Relaxed structures: Fm-3m Na2S(110) on Pm-3m SrTiO3(100)

3 cells of Na2S(110) on 6 of SrTiO3(100), with [1-1-2] along [010]; the film is strained by +4.4% and −1.6% in the plane and −0.7% along its normal. The learned potential PET-MAD placed the film on the substrate, for up to three pairs of terminations. DFT then relaxed up to 6 Å on each side of the interface, with the rest of the substrate held and the rest of the film rigid, and the same atoms of each slab alone.

The interface (48 Na, 90 O, 24 S, 30 Sr and 30 Ti atoms), relaxed in r2SCAN+rVV10:
222
Lattice="7.804 0 0 0 11.7059 0 0 0 50.4" pbc="T T F"
O 1.948 1.948 7.431
O 5.85 1.948 7.431
O 1.948 5.85 7.431
O 5.85 5.85 7.431
O 1.948 9.752 7.431
O 5.85 9.752 7.431
Sr 0.004 0.002 7.64
Sr 3.906 0.002 7.64
Sr 0.004 3.904 7.64
Sr 3.906 3.904 7.64
Sr 0.004 7.806 7.64
Sr 3.906 7.806 7.64
Ti 1.952 1.952 9.332
Ti 5.854 1.952 9.332
Ti 1.952 5.854 9.332
Ti 5.854 5.854 9.332
Ti 1.952 9.756 9.332
Ti 5.854 9.756 9.332
O 3.901 1.949 9.377
O 7.803 1.949 9.377
O 1.95 3.9 9.376
O 5.852 3.9 9.376
O 3.901 5.851 9.377
O 7.803 5.851 9.377
O 1.95 7.802 9.376
O 5.852 7.802 9.376
O 3.901 9.753 9.377
O 7.803 9.753 9.377
O 1.95 11.704 9.376
O 5.852 11.704 9.376
O 1.95 1.949 11.343
O 5.852 1.949 11.343
O 1.95 5.851 11.343
O 5.852 5.851 11.343
O 1.95 9.753 11.343
O 5.852 9.753 11.343
Sr 0.002 0.001 11.385
Sr 3.904 0.001 11.385
Sr 0.002 3.903 11.385
Sr 3.904 3.903 11.385
Sr 0.002 7.805 11.385
Sr 3.904 7.805 11.385
O 1.951 0 13.278
O 5.853 0 13.278
O 0 1.951 13.278
Ti 1.951 1.951 13.278
O 3.902 1.951 13.278
Ti 5.853 1.951 13.278
O 1.951 3.902 13.278
O 5.853 3.902 13.278
O 0 5.853 13.278
Ti 1.951 5.853 13.278
O 3.902 5.853 13.278
Ti 5.853 5.853 13.278
O 1.951 7.804 13.278
O 5.853 7.804 13.278
O 0 9.755 13.278
Ti 1.951 9.755 13.278
O 3.902 9.755 13.278
Ti 5.853 9.755 13.278
Sr 0 0 15.229
Sr 3.902 0 15.229
O 1.951 1.951 15.229
O 5.853 1.951 15.229
Sr 0 3.902 15.229
Sr 3.902 3.902 15.229
O 1.951 5.853 15.229
O 5.853 5.853 15.229
Sr 0 7.804 15.229
Sr 3.902 7.804 15.229
O 1.951 9.755 15.229
O 5.853 9.755 15.229
O 1.951 0 17.18
O 5.853 0 17.18
O 0 1.951 17.18
Ti 1.951 1.951 17.18
O 3.902 1.951 17.18
Ti 5.853 1.951 17.18
O 1.951 3.902 17.18
O 5.853 3.902 17.18
O 0 5.853 17.18
Ti 1.951 5.853 17.18
O 3.902 5.853 17.18
Ti 5.853 5.853 17.18
O 1.951 7.804 17.18
O 5.853 7.804 17.18
O 0 9.755 17.18
Ti 1.951 9.755 17.18
O 3.902 9.755 17.18
Ti 5.853 9.755 17.18
Sr 0 0 19.131
Sr 3.902 0 19.131
O 1.951 1.951 19.131
O 5.853 1.951 19.131
Sr 0 3.902 19.131
Sr 3.902 3.902 19.131
O 1.951 5.853 19.131
O 5.853 5.853 19.131
Sr 0 7.804 19.131
Sr 3.902 7.804 19.131
O 1.951 9.755 19.131
O 5.853 9.755 19.131
O 1.968 0 21.017
Ti 1.945 1.94 21.032
O 3.908 1.973 21.012
Ti 5.838 5.855 21.018
O 5.841 7.786 21.047
O 0.008 9.748 21.004
Ti 1.924 9.771 21.031
O 5.85 0 21.115
O 0.027 1.938 21.141
Ti 5.824 1.968 21.121
O 1.94 3.885 21.122
O 5.888 3.919 21.058
O 3.909 5.834 21.071
O 0.005 5.872 21.09
Ti 1.936 5.851 21.132
O 1.966 7.822 21.14
Ti 5.846 9.741 21.123
O 3.888 9.755 21.149
Sr 3.974 0.009 23.046
O 2.146 1.824 23.033
O 5.777 2.018 23.021
O 5.844 5.864 23.015
Sr 3.887 7.796 23.049
O 5.967 9.672 23.011
O 1.766 9.906 23.043
Sr 7.683 11.7 23.033
Sr 3.888 3.887 23.09
Sr 7.79 3.91 23.065
O 1.978 5.835 23.055
Sr 7.78 7.83 23.084
O 0.073 1.908 24.708
O 3.866 9.746 24.679
Ti 1.919 1.932 24.825
Ti 5.832 5.856 24.819
Ti 1.889 9.825 24.84
O 5.86 11.684 24.863
O 1.946 3.814 24.997
O 5.923 3.947 25.04
O 3.939 5.808 25.01
O 0.002 5.889 24.974
O 1.996 7.845 24.98
Ti 5.879 1.933 25.09
O 3.959 1.976 25.141
Ti 1.924 5.914 25.073
O 5.838 7.757 25.067
O 0.032 9.72 25.149
Ti 5.689 9.773 25.092
O 1.998 11.693 25.321
Na 3.901 3.862 26.612
Na 7.786 4.075 26.687
Na 7.754 7.889 26.655
Na 3.953 7.574 26.764
Na 3.939 0.49 26.927
Na 7.707 11.246 26.874
S 6.417 1.853 27.378
S 1.935 5.848 27.438
S 5.26 9.861 27.393
S 5.821 5.855 29.317
S 0.737 9.736 29.342
Na 0.552 1.004 29.426
S 3.116 1.945 29.352
Na 3.294 10.676 29.432
Na 3.216 4.822 29.534
Na 0.632 6.854 29.533
Na 5.674 3.031 29.591
Na 5.987 8.665 29.605
Na 4.52 0.946 31.708
S 7.126 1.94 31.708
Na 1.928 2.939 31.709
Na 7.122 4.848 31.708
S 1.923 5.842 31.708
Na 4.53 6.841 31.709
Na 1.919 8.75 31.708
S 4.524 9.744 31.708
Na 7.131 10.742 31.709
Na 0.618 0.946 33.982
S 3.224 1.94 33.982
Na 5.83 2.939 33.983
Na 3.22 4.848 33.982
S 5.825 5.842 33.982
Na 0.628 6.841 33.983
Na 5.821 8.75 33.982
S 0.622 9.744 33.982
Na 3.229 10.742 33.983
Na 4.52 0.946 36.256
S 7.126 1.94 36.256
Na 1.928 2.939 36.257
Na 7.122 4.848 36.256
S 1.923 5.842 36.256
Na 4.53 6.841 36.257
Na 1.919 8.75 36.256
S 4.524 9.744 36.256
Na 7.131 10.742 36.257
Na 0.618 0.946 38.53
S 3.224 1.94 38.53
Na 5.83 2.939 38.531
Na 3.22 4.848 38.53
S 5.825 5.842 38.53
Na 0.628 6.841 38.531
Na 5.821 8.75 38.53
S 0.622 9.744 38.53
Na 3.229 10.742 38.531
Na 4.522 0.957 40.782
Na 1.928 2.928 40.782
Na 7.123 4.859 40.782
Na 4.529 6.83 40.782
Na 1.92 8.761 40.782
Na 7.131 10.732 40.782
S 7.127 1.942 40.857
S 1.924 5.844 40.857
S 4.526 9.746 40.857
Na 0.717 0.832 43.006
S 3.228 1.943 42.993
Na 5.74 3.054 43.011
Na 3.318 4.734 43.006
S 5.829 5.845 42.993
Na 0.537 6.955 43.011
Na 5.92 8.636 43.006
S 0.627 9.747 42.993
Na 3.138 10.857 43.011

The strained slab of Fm-3m Na2S(110) alone (48 Na and 24 S atoms), relaxed in r2SCAN+rVV10:
72
Lattice="7.804 0 0 0 11.7059 0 0 0 28.8" pbc="T T F"
Na 4.629 0.819 6.517
S 7.138 1.932 6.529
Na 1.85 3.044 6.511
Na 7.226 4.721 6.509
S 1.933 5.834 6.529
Na 4.447 6.946 6.511
Na 2.024 8.623 6.516
S 4.535 9.735 6.53
Na 7.051 10.845 6.511
Na 0.632 0.942 8.739
S 3.234 1.931 8.662
Na 5.836 2.918 8.737
Na 3.229 4.846 8.739
S 5.834 5.834 8.664
Na 0.622 6.821 8.735
Na 5.832 8.743 8.741
S 0.629 9.734 8.663
Na 3.233 10.726 8.736
Na 4.528 0.935 10.989
S 7.133 1.929 10.988
Na 1.936 2.927 10.989
Na 7.13 4.837 10.989
S 1.931 5.831 10.988
Na 4.537 6.829 10.989
Na 1.927 8.739 10.989
S 4.532 9.733 10.988
Na 7.139 10.731 10.989
Na 0.626 0.935 13.263
S 3.232 1.929 13.262
Na 5.838 2.927 13.263
Na 3.228 4.837 13.263
S 5.833 5.831 13.262
Na 0.635 6.829 13.263
Na 5.829 8.739 13.263
S 0.63 9.733 13.262
Na 3.237 10.731 13.263
Na 4.528 0.935 15.537
S 7.133 1.929 15.536
Na 1.936 2.927 15.537
Na 7.13 4.837 15.537
S 1.931 5.831 15.536
Na 4.537 6.829 15.537
Na 1.927 8.739 15.537
S 4.532 9.733 15.536
Na 7.139 10.731 15.537
Na 0.626 0.935 17.811
S 3.232 1.929 17.81
Na 5.838 2.927 17.811
Na 3.228 4.837 17.811
S 5.833 5.831 17.81
Na 0.635 6.829 17.811
Na 5.829 8.739 17.811
S 0.63 9.733 17.81
Na 3.237 10.731 17.811
Na 4.53 0.946 20.062
S 7.135 1.931 20.138
Na 1.936 2.917 20.063
Na 7.131 4.848 20.062
S 1.932 5.833 20.138
Na 4.537 6.819 20.063
Na 1.928 8.75 20.062
S 4.534 9.735 20.138
Na 7.139 10.72 20.063
Na 0.725 0.821 22.286
S 3.236 1.932 22.274
Na 5.748 3.042 22.291
Na 3.326 4.723 22.286
S 5.837 5.834 22.274
Na 0.545 6.944 22.291
Na 5.928 8.625 22.286
S 0.635 9.736 22.274
Na 3.146 10.846 22.291

The interface (48 Na, 90 O, 24 S, 30 Sr and 30 Ti atoms), relaxed in r2SCAN+rVV10:
222
Lattice="7.804 0 0 0 11.7059 0 0 0 50.4" pbc="T T F"
O 1.989 0.035 7.261
O 5.891 0.035 7.261
O 0.046 1.98 7.267
O 3.948 1.98 7.267
O 1.989 3.937 7.261
O 5.891 3.937 7.261
O 0.046 5.881 7.267
O 3.948 5.881 7.267
O 1.989 7.839 7.261
O 5.891 7.839 7.261
O 0.046 9.783 7.267
O 3.948 9.783 7.267
Ti 1.89 1.905 7.355
Ti 5.792 1.905 7.355
Ti 1.89 5.806 7.355
Ti 5.792 5.806 7.355
Ti 1.89 9.708 7.355
Ti 5.792 9.708 7.355
Sr 3.867 3.886 9.095
Sr 7.769 3.886 9.095
Sr 3.867 7.787 9.095
Sr 7.769 7.787 9.095
Sr 3.867 11.69 9.095
Sr 7.769 11.69 9.095
O 1.97 1.957 9.195
O 5.872 1.957 9.195
O 1.97 5.859 9.195
O 5.872 5.859 9.195
O 1.97 9.761 9.195
O 5.872 9.761 9.195
O 1.979 0.001 11.146
O 5.881 0.001 11.146
O 0.022 1.952 11.146
O 3.924 1.952 11.146
O 1.979 3.902 11.146
O 5.881 3.902 11.146
O 0.022 5.854 11.146
O 3.924 5.854 11.146
O 1.979 7.804 11.146
O 5.881 7.804 11.146
O 0.022 9.756 11.146
O 3.924 9.756 11.146
Ti 1.908 1.948 11.163
Ti 5.81 1.948 11.163
Ti 1.908 5.85 11.163
Ti 5.81 5.85 11.163
Ti 1.908 9.752 11.163
Ti 5.81 9.752 11.163
Sr 0 0 13.085
Sr 3.902 0 13.085
O 1.951 1.951 13.085
O 5.853 1.951 13.085
Sr 0 3.902 13.085
Sr 3.902 3.902 13.085
O 1.951 5.853 13.085
O 5.853 5.853 13.085
Sr 0 7.804 13.085
Sr 3.902 7.804 13.085
O 1.951 9.755 13.085
O 5.853 9.755 13.085
O 1.951 0 15.036
O 5.853 0 15.036
O 0 1.951 15.036
Ti 1.951 1.951 15.036
O 3.902 1.951 15.036
Ti 5.853 1.951 15.036
O 1.951 3.902 15.036
O 5.853 3.902 15.036
O 0 5.853 15.036
Ti 1.951 5.853 15.036
O 3.902 5.853 15.036
Ti 5.853 5.853 15.036
O 1.951 7.804 15.036
O 5.853 7.804 15.036
O 0 9.755 15.036
Ti 1.951 9.755 15.036
O 3.902 9.755 15.036
Ti 5.853 9.755 15.036
Sr 0 0 16.987
Sr 3.902 0 16.987
O 1.951 1.951 16.987
O 5.853 1.951 16.987
Sr 0 3.902 16.987
Sr 3.902 3.902 16.987
O 1.951 5.853 16.987
O 5.853 5.853 16.987
Sr 0 7.804 16.987
Sr 3.902 7.804 16.987
O 1.951 9.755 16.987
O 5.853 9.755 16.987
O 1.951 0 18.938
O 5.853 0 18.938
O 0 1.951 18.938
Ti 1.951 1.951 18.938
O 3.902 1.951 18.938
Ti 5.853 1.951 18.938
O 1.951 3.902 18.938
O 5.853 3.902 18.938
O 0 5.853 18.938
Ti 1.951 5.853 18.938
O 3.902 5.853 18.938
Ti 5.853 5.853 18.938
O 1.951 7.804 18.938
O 5.853 7.804 18.938
O 0 9.755 18.938
Ti 1.951 9.755 18.938
O 3.902 9.755 18.938
Ti 5.853 9.755 18.938
Sr 0 0 20.848
Sr 3.903 0.002 20.847
Sr 0.003 3.895 20.843
Sr 3.9 3.889 20.836
Sr 0.006 7.814 20.826
Sr 3.902 7.815 20.837
O 5.858 1.92 20.895
O 1.929 1.973 20.893
O 1.953 5.83 20.884
O 5.857 5.856 20.866
O 1.984 9.751 20.863
O 5.835 9.787 20.887
O 1.959 0.001 22.766
O 3.889 1.949 22.839
O 5.852 3.922 22.752
O 3.906 5.836 22.819
O 0.006 5.865 22.826
Ti 5.854 5.853 22.845
O 1.963 7.812 22.804
O 5.855 7.784 22.764
O 0.006 9.758 22.771
Ti 1.938 1.915 22.902
O 7.795 1.936 22.897
Ti 5.856 1.98 22.903
O 1.948 3.887 22.896
Ti 1.964 5.861 22.857
Ti 5.859 9.732 22.88
Ti 1.962 9.781 22.878
O 3.92 9.775 22.887
O 5.852 0.005 22.968
Sr 3.873 3.92 24.535
Sr 0.05 7.8 24.489
Sr 3.942 0.048 24.622
Sr 0.012 3.944 24.596
Sr 3.901 7.814 24.606
Sr 7.75 11.612 24.642
O 5.759 2.195 24.793
O 5.852 5.836 24.809
O 1.971 5.916 24.779
O 5.984 9.548 24.778
O 1.886 9.825 24.76
O 1.973 1.781 24.852
Na 5.908 2.616 27.141
Na 5.858 5.834 27.133
Na 2.002 6.01 27.084
Na 6.199 9.136 27.134
Na 1.251 1.483 27.162
S 6.074 0.045 27.395
S 0.39 3.994 27.494
S 3.81 7.884 27.521
Na 3.673 10.532 27.817
S 2.175 0.203 29.549
S 4.71 4.076 29.474
S 7.346 7.888 29.509
Na 2.098 8.716 29.537
Na 4.795 1.208 29.632
Na 2.109 3.182 29.551
Na 7.409 10.86 29.582
Na 7.31 5.055 29.735
Na 4.775 6.914 29.767
S 6.042 0.151 31.878
Na 0.845 1.149 31.879
Na 6.038 3.059 31.879
S 0.839 4.053 31.878
Na 3.446 5.051 31.879
Na 0.835 6.961 31.879
S 3.441 7.955 31.878
Na 6.047 8.953 31.879
Na 3.437 10.863 31.879
S 2.14 0.151 34.152
Na 4.747 1.149 34.153
Na 2.136 3.059 34.152
S 4.741 4.053 34.152
Na 7.348 5.051 34.153
Na 4.737 6.961 34.152
S 7.343 7.955 34.152
Na 2.145 8.953 34.153
Na 7.338 10.863 34.152
S 6.042 0.151 36.426
Na 0.845 1.149 36.427
Na 6.038 3.059 36.426
S 0.839 4.053 36.426
Na 3.446 5.051 36.427
Na 0.835 6.961 36.426
S 3.441 7.955 36.426
Na 6.047 8.953 36.427
Na 3.437 10.863 36.426
S 2.14 0.151 38.7
Na 4.747 1.149 38.701
Na 2.136 3.059 38.7
S 4.741 4.053 38.7
Na 7.348 5.051 38.701
Na 4.737 6.961 38.7
S 7.343 7.955 38.7
Na 2.145 8.953 38.701
Na 7.338 10.863 38.7
S 6.043 0.152 41.028
Na 0.844 1.138 40.953
Na 6.039 3.069 40.952
S 0.841 4.054 41.028
Na 3.446 5.04 40.953
Na 0.837 6.971 40.952
S 3.442 7.956 41.028
Na 6.047 8.942 40.953
Na 3.438 10.873 40.952
S 2.144 0.154 43.164
Na 4.656 1.264 43.181
Na 2.235 2.945 43.176
S 4.746 4.056 43.164
Na 7.257 5.166 43.181
Na 4.836 6.847 43.176
S 7.347 7.957 43.164
Na 2.055 9.068 43.181
Na 7.437 10.749 43.176
